Relaxed structures from a DFT study of ZrCl4 adsorbed on TiN(111), with a full layer of NH in the places of the next N

They can include metastable forms and reference structures, such as a clean host or a free molecule. Learned potentials proposed many of the starting structures, and made any amorphous part.

A slab (Cl4H12N48O12Ti48Zr), relaxed in r2SCAN+rVV10 with the first 48 atoms held:
125
Lattice="10.3475 0 0 -5.1737 8.9612 0 0 0 31" pbc="T T F"
O 1.725 0 5
O 6.898 0 5
O -0.862 1.494 5
O 4.311 1.494 5
O 1.725 2.987 5
O 6.898 2.987 5
O -0.862 4.481 5
O 4.311 4.481 5
O -3.449 5.974 5
O 1.725 5.974 5
O -0.862 7.468 5
O 4.311 7.468 5
Ti 3.449 0 5.95
Ti 8.623 0 5.95
Ti 0.862 1.494 5.95
Ti 6.036 1.494 5.95
Ti -1.725 2.987 5.95
Ti 3.449 2.987 5.95
Ti 0.862 4.481 5.95
Ti 6.036 4.481 5.95
Ti -1.725 5.974 5.95
Ti 3.449 5.974 5.95
Ti -4.311 7.468 5.95
Ti 0.862 7.468 5.95
N 0 0 7.17
N 5.174 0 7.17
N 2.587 1.494 7.17
N 7.761 1.494 7.17
N 0 2.987 7.17
N 5.174 2.987 7.17
N -2.587 4.481 7.17
N 2.587 4.481 7.17
N 0 5.974 7.17
N 5.174 5.974 7.17
N -2.587 7.468 7.17
N 2.587 7.468 7.17
Ti 1.725 0 8.389
Ti 6.898 0 8.389
Ti -0.862 1.494 8.389
Ti 4.311 1.494 8.389
Ti 1.725 2.987 8.389
Ti 6.898 2.987 8.389
Ti -0.862 4.481 8.389
Ti 4.311 4.481 8.389
Ti -3.449 5.974 8.389
Ti 1.725 5.974 8.389
Ti -0.862 7.468 8.389
Ti 4.311 7.468 8.389
N 8.622 0.005 9.609
N 0.859 1.497 9.61
N 6.035 1.492 9.611
N -1.726 2.99 9.611
N 3.448 2.984 9.61
N 0.865 4.482 9.611
N 6.035 4.477 9.612
N -1.721 5.974 9.612
N 3.452 5.973 9.611
N -4.312 7.47 9.611
N 0.867 7.466 9.61
N -1.725 8.959 9.612
Ti -0.005 0.011 10.838
Ti 2.579 1.49 10.832
Ti 7.757 1.5 10.828
Ti -0.003 2.995 10.828
Ti 5.165 2.977 10.841
Ti -2.59 4.487 10.839
Ti 2.593 4.476 10.827
Ti 0.015 5.978 10.84
Ti 5.186 5.974 10.834
Ti -2.592 7.459 10.834
Ti 2.597 7.473 10.831
Ti 0.003 8.954 10.828
N 1.716 0.002 12.043
N 6.894 2.985 12.049
N -0.858 4.484 12.049
N 4.315 4.475 12.047
N -0.858 7.462 12.047
N 4.315 7.476 12.043
N 6.897 0 12.055
N -0.867 1.503 12.055
N 4.305 1.485 12.052
N 1.726 2.988 12.055
N -3.448 5.974 12.066
N 1.735 5.976 12.053
Ti 3.459 0.019 13.235
Ti 3.437 5.978 13.236
Ti 8.626 0.002 13.302
Ti 0.866 1.496 13.304
Ti 6.039 1.498 13.305
Ti -1.72 2.986 13.272
Ti 3.456 2.991 13.321
Ti 0.864 4.485 13.305
Ti 6.039 4.472 13.281
Ti -1.712 5.97 13.279
Ti -4.325 7.498 13.26
Ti 0.863 7.468 13.322
N 2.586 1.48 14.345
N 5.168 2.977 14.335
N 0.011 5.974 14.336
N 2.6 7.462 14.345
N -0.002 0.004 14.356
N 7.759 1.505 14.356
N -0.009 2.996 14.357
N -2.61 4.519 14.396
N 2.603 4.489 14.353
N 5.24 5.976 14.429
N -2.621 7.411 14.427
N -0.015 8.952 14.353
H 4.56 5.987 15.208
H -2.287 8.008 15.203
H -2.393 4.146 15.324
H 5.138 0.009 15.371
H 2.571 1.402 15.362
H 7.756 1.493 15.374
H -0.011 2.989 15.374
H 5.251 3.082 15.353
H 2.584 4.508 15.371
H -0.131 5.944 15.352
H 2.665 7.432 15.362
H 5.167 8.941 15.377
Zr -3.617 6.279 16.182
Cl 6.082 4.085 17.138
Cl -1.412 5.659 17.136
Cl 4.523 6.974 17.158
Cl -3.028 8.512 17.173

A slab (Cl4H12N48O12Ti48Zr), relaxed in rev-vdW-DF2 with the first 48 atoms held:
125
Lattice="10.362 0 0 -5.181 8.9737 0 0 0 31.0434" pbc="T T F"
O 1.727 0 5.007
O 6.908 0 5.007
O -0.863 1.496 5.007
O 4.317 1.496 5.007
O 1.727 2.991 5.007
O 6.908 2.991 5.007
O -0.863 4.487 5.007
O 4.317 4.487 5.007
O -3.454 5.982 5.007
O 1.727 5.982 5.007
O -0.863 7.479 5.007
O 4.317 7.479 5.007
Ti 3.454 0 5.958
Ti 8.635 0 5.958
Ti 0.863 1.496 5.958
Ti 6.045 1.496 5.958
Ti -1.727 2.991 5.958
Ti 3.454 2.991 5.958
Ti 0.863 4.487 5.958
Ti 6.045 4.487 5.958
Ti -1.727 5.982 5.958
Ti 3.454 5.982 5.958
Ti -4.317 7.479 5.958
Ti 0.863 7.479 5.958
N 0 0 7.18
N 5.181 0 7.18
N 2.591 1.496 7.18
N 7.772 1.496 7.18
N 0 2.991 7.18
N 5.181 2.991 7.18
N -2.591 4.487 7.18
N 2.591 4.487 7.18
N 0 5.982 7.18
N 5.181 5.982 7.18
N -2.591 7.479 7.18
N 2.591 7.479 7.18
Ti 1.727 0 8.401
Ti 6.908 0 8.401
Ti -0.863 1.496 8.401
Ti 4.317 1.496 8.401
Ti 1.727 2.991 8.401
Ti 6.908 2.991 8.401
Ti -0.863 4.487 8.401
Ti 4.317 4.487 8.401
Ti -3.454 5.982 8.401
Ti 1.727 5.982 8.401
Ti -0.863 7.479 8.401
Ti 4.317 7.479 8.401
N 8.634 0.004 9.623
N 0.86 1.499 9.623
N 6.043 1.495 9.623
N -1.728 2.994 9.624
N 3.454 2.989 9.623
N 0.867 4.488 9.623
N 6.043 4.484 9.626
N -1.724 5.982 9.625
N 3.457 5.982 9.624
N -4.319 7.481 9.624
N 0.868 7.477 9.622
N -1.727 8.973 9.625
Ti 2.582 1.495 10.847
Ti 7.768 1.502 10.844
Ti -0.002 2.999 10.845
Ti 2.597 4.484 10.843
Ti 5.19 5.983 10.85
Ti -2.595 7.47 10.849
Ti 2.599 7.483 10.845
Ti 0.005 8.968 10.844
Ti -0.006 0.014 10.854
Ti 5.174 2.982 10.855
Ti -2.593 4.493 10.853
Ti 0.016 5.986 10.854
N 1.718 0.004 12.059
N 6.907 0 12.071
N -0.869 1.508 12.073
N 4.313 1.488 12.066
N 1.727 2.992 12.072
N 6.903 2.991 12.065
N -0.86 4.492 12.062
N 4.321 4.481 12.064
N 1.74 5.984 12.07
N 6.907 5.981 12.08
N -0.856 7.473 12.059
N 4.321 7.485 12.059
Ti 3.465 0.018 13.247
Ti 8.636 0.001 13.311
Ti 0.866 1.494 13.328
Ti 6.046 1.501 13.322
Ti -1.723 2.986 13.282
Ti 3.46 2.994 13.33
Ti 0.863 4.489 13.315
Ti 6.045 4.481 13.302
Ti -1.71 5.982 13.286
Ti 3.443 5.985 13.263
Ti -4.328 7.503 13.277
Ti 0.862 7.478 13.334
N 0.001 0.002 14.379
N 2.591 1.48 14.375
N 7.769 1.508 14.382
N -0.013 3.003 14.384
N 5.174 2.979 14.359
N 2.605 4.494 14.38
N 7.736 4.543 14.441
N 0.007 5.984 14.364
N 5.248 5.984 14.449
N -2.617 7.426 14.434
N 2.606 7.472 14.375
N -0.015 8.966 14.378
H -2.299 8.023 15.236
H -2.309 4.112 15.328
H 4.603 6.045 15.265
H 5.125 0.006 15.405
H 2.601 1.411 15.401
H 7.77 1.492 15.409
H -0.018 3.007 15.411
H 5.255 3.097 15.387
H 2.585 4.502 15.407
H -0.117 5.923 15.391
H 2.651 7.455 15.403
H 5.144 8.889 15.407
Zr -3.5 6.193 16.177
Cl 5.958 4.106 17.172
Cl -1.367 5.319 17.152
Cl 4.75 7.166 17.157
Cl -2.626 8.319 17.251

A slab (Cl4H12N48O12Ti48Zr), relaxed in vdW-DF2 with the first 48 atoms held:
125
Lattice="10.6041 0 0 -5.3021 9.1834 0 0 0 31.7688" pbc="T T F"
O 1.768 0 5.124
O 7.069 0 5.124
O -0.883 1.531 5.124
O 4.418 1.531 5.124
O 1.768 3.061 5.124
O 7.069 3.061 5.124
O -0.883 4.592 5.124
O 4.418 4.592 5.124
O -3.535 6.122 5.124
O 1.768 6.122 5.124
O -0.883 7.653 5.124
O 4.418 7.653 5.124
Ti 3.534 0 6.098
Ti 8.837 0 6.098
Ti 0.883 1.531 6.098
Ti 6.186 1.531 6.098
Ti -1.768 3.061 6.098
Ti 3.534 3.061 6.098
Ti 0.883 4.592 6.098
Ti 6.186 4.592 6.098
Ti -1.768 6.122 6.098
Ti 3.534 6.122 6.098
Ti -4.418 7.653 6.098
Ti 0.883 7.653 6.098
N 0 0 7.348
N 5.302 0 7.348
N 2.651 1.531 7.348
N 7.953 1.531 7.348
N 0 3.061 7.348
N 5.302 3.061 7.348
N -2.651 4.592 7.348
N 2.651 4.592 7.348
N 0 6.122 7.348
N 5.302 6.122 7.348
N -2.651 7.653 7.348
N 2.651 7.653 7.348
Ti 1.768 0 8.597
Ti 7.069 0 8.597
Ti -0.883 1.531 8.597
Ti 4.418 1.531 8.597
Ti 1.768 3.061 8.597
Ti 7.069 3.061 8.597
Ti -0.883 4.592 8.597
Ti 4.418 4.592 8.597
Ti -3.535 6.122 8.597
Ti 1.768 6.122 8.597
Ti -0.883 7.653 8.597
Ti 4.418 7.653 8.597
N 8.837 0.004 9.845
N 0.881 1.534 9.846
N 6.183 1.531 9.848
N -1.769 3.065 9.845
N 3.534 3.059 9.845
N 0.886 4.595 9.848
N 3.538 6.122 9.849
N -4.417 7.653 9.847
N 0.888 7.652 9.845
N -1.768 9.181 9.849
N 6.184 4.589 9.851
N -1.763 6.123 9.851
Ti 0 0.004 11.105
Ti 2.643 1.532 11.099
Ti 7.951 1.541 11.088
Ti -0.006 3.071 11.088
Ti 5.285 3.052 11.116
Ti -2.653 4.596 11.109
Ti 2.66 4.584 11.094
Ti 0.019 6.134 11.116
Ti 5.317 6.127 11.106
Ti -2.659 7.644 11.105
Ti 2.657 7.662 11.098
Ti 0.005 9.173 11.095
N 7.064 0.001 12.345
N -0.886 1.535 12.334
N 4.41 1.524 12.347
N 1.77 3.067 12.345
N 7.066 3.057 12.341
N -0.878 4.593 12.341
N 4.423 4.591 12.348
N 1.778 6.127 12.347
N -0.884 7.649 12.348
N 4.429 7.661 12.342
N -3.545 9.179 12.343
N -3.536 6.126 12.367
Ti 3.545 0.037 13.546
Ti 3.505 6.134 13.547
Ti 0.893 1.536 13.616
Ti 6.191 1.539 13.631
Ti -1.76 3.054 13.607
Ti 0.88 4.595 13.631
Ti 6.202 4.59 13.613
Ti -1.769 6.11 13.612
Ti -4.434 7.684 13.625
Ti 3.532 9.182 13.614
Ti 3.542 3.075 13.669
Ti 0.874 7.657 13.67
N -0.012 0.021 14.686
N 2.65 1.529 14.675
N 7.953 1.533 14.688
N -0.002 3.063 14.688
N 5.3 3.056 14.685
N -2.639 4.57 14.679
N 2.667 4.604 14.696
N 0.005 6.123 14.685
N 2.654 7.654 14.675
N -0.019 9.176 14.696
N 5.393 6.135 14.817
N -2.71 7.578 14.818
H 4.684 5.958 15.539
H -2.202 8.11 15.535
H 5.276 0.035 15.717
H 10.548 0.08 15.706
H 2.619 1.443 15.695
H 7.962 1.524 15.71
H -0.005 3.049 15.71
H 5.359 3.138 15.705
H 8.051 4.42 15.687
H 2.628 4.628 15.717
H -0.101 6.108 15.705
H 2.739 7.635 15.695
Zr -3.885 6.731 16.73
Cl 6.107 4.458 17.609
Cl -1.618 6.094 17.608
Cl 4.448 7.39 17.608
Cl -3.29 9.018 17.613
